Monoclinic Ag2P2S7 from first principles

This crystal was derived from Ag2P2O7 (C2/m; itself a constructed crystal) by replacing O by S.

Method
We optimised the atoms and lattice with plane-wave r2SCAN in VASP, keeping the symmetry. We then ran the hybrid HSE06 (VASP) on the result. For comparison we relaxed it with PBEsol (VASP).

Computing times, on virtual CPUs of a shared Intel Xeon server
Method | k-points | One run
r2SCAN (VASP) | 5×5×6 | not given
r2SCAN (GPAW) | 5×5×6 | 6.2 min on 8 CPUs
PBEsol (VASP) | 5×5×6 | not given
HSE06 (VASP) | 6×6×6 | not given
One run is the wall time to compute the 11-atom cell from scratch, at fixed geometry with those k-points, plus any analysis of its bands, orbitals and charges, which differs between methods. HSE06 (VASP) takes its exact exchange from every second k-point along each axis.

A machine-learned potential finds that this structure, once disturbed, distorts and gains at least 129 meV per atom. The formation energy's elemental references include orthorhombic P and the S8 molecule. HSE06 tends to make a metal's bands too wide and its moments too large, so a GGA is often nearer to measurement. The density of states is a broadened average over interpolated bands, and can be 20% or more from the value at the Fermi level itself.

Structure
The crystal is monoclinic (C2/m). Its primitive cell in extended XYZ format, in Å:
11
Lattice="4.5264 -5.1622 0.0087 4.5264 5.1622 0.0087 -1.9436 0 5.3419" pbc="T T T"
S -0.972 0 2.671
S 2.207 0 3.88
S 4.903 0 1.479
S 1.628 1.689 1.21
S 5.481 -1.689 4.149
S 5.481 1.689 4.149
S 1.628 -1.689 1.21
P 1.112 0 2.154
P 5.997 0 3.206
Ag 4.526 -2.062 0.009
Ag 4.526 2.062 0.009

Stability
At 0 K, the machine-learned potential MACE-MPA-0 finds it unstable, with imaginary vibration at the zone centre (down to 177i cm⁻¹).

Properties
Method | Formation energy (eV/atom) | Volume per atom (Å³) | Density of states within 0.4 eV of E_F (states/eV per atom)
r2SCAN | 0.012 | 22.71 | 0.51
HSE06 | n/a | n/a | 0.35
PBEsol | 0.058 | 21.83 | 0.51

It has no band gap in r2SCAN, and the states at the Fermi level are mainly S p and Ag d. It has none in HSE06 either.